Relaxed surfaces of KLiAl2Si2 (P4/nmm)

Miller indices refer to the conventional cell with roughly a = 4.1 Å, c = 15.1 Å. A slab's termination, or an adsorbate's site, needn't be the most stable one. Unless it was free, the lattice is the bulk crystal's, which may come from another functional.

A (001) slab (4 Al, 2 K, 2 Li and 4 Si atoms), relaxed in r2SCAN:
12
Lattice="4.1238 0 0 0 4.1238 0 0 0 28.0665" pbc="T T F"
K 3.093 3.093 7.716
Si 1.031 1.031 9.234
Al 3.093 1.031 10.739
Al 1.031 3.093 10.739
Si 3.093 3.093 12.267
Li 1.031 1.031 13.134
Li 3.093 3.093 14.933
Si 1.031 1.031 15.799
Al 3.093 1.031 17.327
Al 1.031 3.093 17.327
Si 3.093 3.093 18.833
K 1.031 1.031 20.35
